Relaxed structures: Fm-3m ZrN(100) on P63/mmc NbSe2(0001)

12 cells of ZrN(100) on 12 of NbSe2(0001), with [02-1] along [11-20]; the film is strained by +3.1% and −3.7% in the plane and +0.3% along its normal. The learned potential PET-MAD placed the film on the substrate, for up to three pairs of terminations. DFT then relaxed up to 6 Å on each side of the interface, with the rest of the substrate held and the rest of the film rigid, and the same atoms of each slab alone.

The interface (72 N, 24 Nb, 48 Se and 72 Zr atoms), relaxed in r2SCAN+rVV10:
216
Lattice="-10.3998 0 0 3.4666 -12.0086 0 0 0 38.4" pbc="T T F"
Se -6.942 -10.007 7.301
Se -3.475 -10.007 7.301
Se -0.009 -10.007 7.301
Se -5.209 -7.005 7.301
Se -1.742 -7.005 7.301
Se 1.724 -7.005 7.301
Se -6.942 -4.003 7.301
Se -3.475 -4.003 7.301
Se -0.009 -4.003 7.301
Se -8.675 -1 7.301
Se -5.209 -1 7.301
Se -1.742 -1 7.301
Nb -3.472 -12.007 8.969
Nb -0.006 -12.007 8.969
Nb 3.461 -12.007 8.969
Nb -5.206 -9.005 8.969
Nb -1.739 -9.005 8.969
Nb 1.728 -9.005 8.969
Nb -6.939 -6.002 8.969
Nb -3.472 -6.002 8.969
Nb -0.006 -6.002 8.969
Nb -8.672 -3 8.969
Nb -5.206 -3 8.969
Nb -1.739 -3 8.969
Se -6.939 -10.002 10.618
Se -3.472 -10.002 10.618
Se -0.006 -10.002 10.618
Se -5.206 -7 10.618
Se -1.739 -7 10.618
Se 1.727 -7 10.618
Se -6.939 -3.998 10.618
Se -3.472 -3.998 10.618
Se -0.006 -3.998 10.618
Se -8.672 -0.996 10.618
Se -5.206 -0.996 10.618
Se -1.739 -0.996 10.618
Se -3.515 -7.977 13.543
Se -5.145 -11.027 13.564
Se -1.671 -11.017 13.57
Se 1.789 -11.047 13.581
Se -6.981 -8.025 13.557
Se -0.002 -8.013 13.577
Se -8.69 -5.028 13.594
Se -5.216 -4.973 13.574
Se -1.718 -4.998 13.608
Se -6.872 -1.991 13.591
Se -3.388 -1.999 13.607
Se 0.055 -2.043 13.596
Nb -3.394 -11.989 15.224
Nb -5.24 -9.008 15.172
Nb -1.778 -8.984 15.157
Nb 1.722 -9.047 15.219
Nb -6.951 -6.024 15.198
Nb -3.501 -5.975 15.194
Nb -8.588 -3.024 15.224
Nb -5.137 -2.973 15.231
Nb -10.303 -0.034 15.205
Nb -3.395 -0.003 15.239
Nb -0.02 -6.038 15.253
Nb -1.674 -3.013 15.263
Se -3.567 -7.966 16.849
Se 1.884 -11.077 16.887
Se -5.126 -10.96 16.896
Se -1.664 -10.895 16.876
Se -0.099 -8.097 16.892
Se -6.975 -8.022 16.874
Se -8.662 -5.05 16.884
Se -1.795 -5.055 16.941
Se -5.239 -4.995 16.871
Se -6.853 -1.97 16.889
Se -3.39 -1.992 16.944
Se 0.123 -2.041 16.897
Zr -7.024 -11.521 19.429
Zr -3.848 -10.558 19.538
Zr -0.662 -9.524 19.475
Zr -7.851 -8.504 19.549
Zr -4.664 -7.542 19.528
Zr -1.501 -6.507 19.536
Zr -2.392 -3.533 19.488
Zr -3.261 -0.54 19.503
Zr -8.733 -5.505 19.605
Zr -5.558 -4.551 19.587
Zr -9.627 -2.511 19.575
Zr -6.447 -1.552 19.6
N -1.833 -11.588 19.716
N 1.332 -10.497 19.698
N -5.848 -9.521 19.665
N -2.634 -8.551 19.681
N 0.554 -7.482 19.71
N -6.708 -6.512 19.682
N -3.541 -5.546 19.675
N -0.335 -4.502 19.684
N -7.593 -3.531 19.696
N -4.463 -2.565 19.7
N -1.258 -1.511 19.671
N -8.468 -0.541 19.676
N -7.018 -11.529 21.736
N -2.388 -3.526 21.747
N -3.834 -10.535 21.769
N -0.651 -9.532 21.765
N -7.87 -8.529 21.792
N -4.688 -7.535 21.772
N -1.513 -6.528 21.763
N -8.739 -5.526 21.835
N -5.561 -4.532 21.826
N -9.616 -2.522 21.806
N -6.438 -1.528 21.829
N -3.259 -0.526 21.759
Zr -1.807 -11.536 21.901
Zr 1.362 -10.529 21.884
Zr -5.857 -9.539 21.884
Zr -2.665 -8.537 21.889
Zr 0.506 -7.53 21.904
Zr -6.71 -6.534 21.907
Zr -3.534 -5.532 21.895
Zr -0.369 -4.518 21.904
Zr -7.588 -3.527 21.919
Zr -4.404 -2.532 21.904
Zr -1.24 -1.513 21.887
Zr -8.469 -0.521 21.899
Zr -7.009 -11.533 24.169
N -1.809 -11.533 24.169
Zr -3.831 -10.532 24.169
N 1.369 -10.532 24.169
N -5.853 -9.531 24.169
Zr -0.653 -9.531 24.169
Zr -7.875 -8.53 24.169
N -2.675 -8.53 24.169
Zr -4.698 -7.53 24.169
N 0.502 -7.53 24.169
N -6.72 -6.529 24.169
Zr -1.52 -6.529 24.169
Zr -8.742 -5.528 24.169
N -3.542 -5.528 24.169
Zr -5.564 -4.528 24.169
N -0.364 -4.528 24.169
N -7.587 -3.527 24.169
Zr -2.387 -3.527 24.169
Zr -9.609 -2.526 24.169
N -4.409 -2.526 24.169
Zr -6.431 -1.526 24.169
N -1.231 -1.526 24.169
N -8.453 -0.525 24.169
Zr -3.253 -0.525 24.169
N -7.009 -11.533 26.465
Zr -1.809 -11.533 26.465
N -3.831 -10.532 26.465
Zr 1.369 -10.532 26.465
Zr -5.853 -9.531 26.465
N -0.653 -9.531 26.465
N -7.875 -8.53 26.465
Zr -2.675 -8.53 26.465
N -4.698 -7.53 26.465
Zr 0.502 -7.53 26.465
Zr -6.72 -6.529 26.465
N -1.52 -6.529 26.465
N -8.742 -5.528 26.465
Zr -3.542 -5.528 26.465
N -5.564 -4.528 26.465
Zr -0.364 -4.528 26.465
Zr -7.587 -3.527 26.465
N -2.387 -3.527 26.465
N -9.609 -2.526 26.465
Zr -4.409 -2.526 26.465
N -6.431 -1.526 26.465
Zr -1.231 -1.526 26.465
Zr -8.453 -0.525 26.465
N -3.253 -0.525 26.465
Zr -7.01 -11.534 28.742
Zr -3.832 -10.533 28.742
Zr -0.655 -9.532 28.742
Zr -7.877 -8.531 28.742
Zr -4.699 -7.531 28.742
Zr -1.521 -6.53 28.742
Zr -8.743 -5.529 28.742
Zr -5.566 -4.529 28.742
Zr -2.388 -3.528 28.742
Zr -9.61 -2.527 28.742
Zr -6.432 -1.526 28.742
Zr -3.255 -0.526 28.742
N -1.808 -11.533 28.775
N 1.37 -10.532 28.775
N -5.852 -9.531 28.775
N -2.675 -8.531 28.775
N 0.503 -7.53 28.775
N -6.719 -6.529 28.775
N -3.541 -5.529 28.775
N -0.363 -4.528 28.775
N -7.585 -3.527 28.775
N -4.408 -2.526 28.775
N -1.23 -1.526 28.775
N -8.452 -0.525 28.775
Zr -1.809 -11.533 30.931
Zr 1.369 -10.532 30.931
Zr -5.853 -9.531 30.931
Zr -2.675 -8.53 30.931
Zr 0.502 -7.53 30.931
Zr -6.72 -6.529 30.931
Zr -3.542 -5.528 30.931
Zr -0.364 -4.527 30.931
Zr -7.586 -3.527 30.931
Zr -4.409 -2.526 30.931
Zr -1.231 -1.525 30.931
Zr -8.453 -0.525 30.931
N -7.006 -11.53 31.127
N -3.828 -10.53 31.127
N -0.65 -9.529 31.127
N -7.872 -8.528 31.127
N -4.695 -7.527 31.127
N -1.517 -6.527 31.127
N -8.739 -5.526 31.127
N -5.561 -4.525 31.127
N -2.383 -3.525 31.127
N -9.606 -2.524 31.127
N -6.428 -1.523 31.127
N -3.25 -0.522 31.127

The strained slab of Fm-3m ZrN(100) alone (72 N and 72 Zr atoms), relaxed in r2SCAN+rVV10:
144
Lattice="-10.3998 0 0 3.4666 -12.0086 0 0 0 25.6" pbc="T T F"
N -1.797 -11.529 7.031
N 1.381 -10.528 7.031
N -5.841 -9.528 7.031
N -2.663 -8.527 7.031
N 0.514 -7.526 7.031
N -6.708 -6.526 7.031
N -3.53 -5.525 7.031
N -0.352 -4.524 7.031
N -7.574 -3.523 7.031
N -4.397 -2.523 7.031
N -1.219 -1.522 7.031
N -8.441 -0.521 7.031
Zr -6.997 -11.529 7.197
Zr -3.82 -10.529 7.197
Zr -0.642 -9.528 7.197
Zr -7.863 -8.527 7.197
Zr -4.686 -7.526 7.197
Zr -1.508 -6.525 7.197
Zr -8.73 -5.524 7.197
Zr -5.553 -4.524 7.197
Zr -2.375 -3.523 7.197
Zr -9.597 -2.523 7.197
Zr -6.419 -1.522 7.197
Zr -3.242 -0.521 7.197
N -6.997 -11.529 9.351
Zr -1.797 -11.529 9.391
N -3.819 -10.528 9.351
Zr 1.381 -10.528 9.391
Zr -5.841 -9.528 9.391
N -0.642 -9.528 9.351
N -7.864 -8.527 9.351
Zr -2.664 -8.527 9.391
N -4.686 -7.526 9.351
Zr 0.514 -7.526 9.391
Zr -6.708 -6.525 9.391
N -1.508 -6.525 9.351
N -8.73 -5.525 9.352
Zr -3.53 -5.525 9.391
N -5.553 -4.524 9.351
Zr -0.353 -4.524 9.391
Zr -7.575 -3.523 9.391
N -2.375 -3.523 9.351
N -9.597 -2.522 9.351
Zr -4.397 -2.522 9.391
N -6.419 -1.522 9.351
Zr -1.219 -1.522 9.391
Zr -8.441 -0.521 9.391
N -3.242 -0.521 9.351
Zr -6.997 -11.529 11.653
N -1.797 -11.529 11.653
Zr -3.82 -10.529 11.653
N 1.38 -10.529 11.653
N -5.842 -9.528 11.653
Zr -0.642 -9.528 11.653
Zr -7.864 -8.527 11.653
N -2.664 -8.527 11.653
Zr -4.686 -7.526 11.653
N 0.514 -7.526 11.653
N -6.708 -6.526 11.653
Zr -1.509 -6.526 11.653
Zr -8.731 -5.525 11.653
N -3.531 -5.525 11.653
Zr -5.553 -4.524 11.653
N -0.353 -4.524 11.653
N -7.575 -3.523 11.653
Zr -2.375 -3.523 11.653
Zr -9.597 -2.523 11.653
N -4.397 -2.523 11.653
Zr -6.42 -1.522 11.653
N -1.22 -1.522 11.653
N -8.442 -0.521 11.653
Zr -3.242 -0.521 11.653
N -6.997 -11.529 13.949
Zr -1.797 -11.529 13.949
N -3.82 -10.529 13.949
Zr 1.38 -10.529 13.949
Zr -5.842 -9.528 13.949
N -0.642 -9.528 13.949
N -7.864 -8.527 13.949
Zr -2.664 -8.527 13.949
N -4.686 -7.526 13.949
Zr 0.514 -7.526 13.949
Zr -6.708 -6.526 13.949
N -1.509 -6.526 13.949
N -8.731 -5.525 13.949
Zr -3.531 -5.525 13.949
N -5.553 -4.524 13.949
Zr -0.353 -4.524 13.949
Zr -7.575 -3.523 13.949
N -2.375 -3.523 13.949
N -9.597 -2.523 13.949
Zr -4.397 -2.523 13.949
N -6.42 -1.522 13.949
Zr -1.22 -1.522 13.949
Zr -8.442 -0.521 13.949
N -3.242 -0.521 13.949
Zr -6.999 -11.53 16.226
Zr -3.821 -10.529 16.226
Zr -0.643 -9.529 16.226
Zr -7.865 -8.528 16.226
Zr -4.688 -7.527 16.226
Zr -1.51 -6.527 16.226
Zr -8.732 -5.526 16.226
Zr -5.554 -4.525 16.226
Zr -2.376 -3.524 16.226
Zr -9.599 -2.524 16.226
Zr -6.421 -1.523 16.226
Zr -3.243 -0.522 16.226
N -1.796 -11.529 16.258
N 1.381 -10.529 16.258
N -5.841 -9.528 16.258
N -2.663 -8.527 16.258
N 0.515 -7.527 16.258
N -6.707 -6.526 16.258
N -3.53 -5.525 16.258
N -0.352 -4.524 16.258
N -7.574 -3.524 16.258
N -4.396 -2.523 16.258
N -1.219 -1.522 16.258
N -8.441 -0.521 16.258
Zr -1.797 -11.529 18.415
Zr 1.38 -10.528 18.415
Zr -5.842 -9.528 18.415
Zr -2.664 -8.527 18.415
Zr 0.514 -7.526 18.415
Zr -6.708 -6.526 18.415
Zr -3.53 -5.525 18.415
Zr -0.353 -4.524 18.415
Zr -7.575 -3.523 18.415
Zr -4.397 -2.523 18.415
Zr -1.22 -1.522 18.415
Zr -8.441 -0.521 18.415
N -6.994 -11.527 18.61
N -3.816 -10.526 18.61
N -0.639 -9.525 18.61
N -7.861 -8.525 18.61
N -4.683 -7.524 18.61
N -1.505 -6.523 18.61
N -8.727 -5.522 18.61
N -5.55 -4.522 18.61
N -2.372 -3.521 18.61
N -9.594 -2.52 18.61
N -6.417 -1.52 18.61
N -3.239 -0.519 18.61
